Relaxed surfaces of SrCaO2 (R-3m)

Miller indices refer to the conventional cell with roughly a = 3.5 Å, c = 17.3 Å. A slab's termination, or an adsorbate's site, needn't be the most stable one. Unless it was free, the lattice is the bulk crystal's, which may come from another functional.

A (10-14) slab (6 Ca, 12 O and 6 Sr atoms), relaxed in r2SCAN:
24
Lattice="3.517 0 0 0 7.0504 0 0 0 27.9453" pbc="T T F"
Sr 1.758 1.766 7.692
O 0 3.622 7.787
Ca 1.758 5.332 7.862
O 0 7.001 7.858
Ca 0 0.033 10.232
O 1.758 1.705 10.235
Sr 0 3.521 10.24
O 1.758 5.377 10.196
O 0 0.085 12.683
Ca 1.758 1.771 12.735
Sr 1.758 5.299 12.721
O 0 3.461 12.788
O 1.758 1.835 15.158
Ca 0 3.525 15.211
Sr 0 7.048 15.224
O 1.758 5.211 15.262
Sr 1.758 1.775 17.706
O 0 3.591 17.71
Ca 1.758 5.263 17.713
O 0 6.97 17.75
O 1.758 5.346 20.087
Ca 0 7.015 20.083
O 1.758 1.674 20.158
Sr 0 3.53 20.253
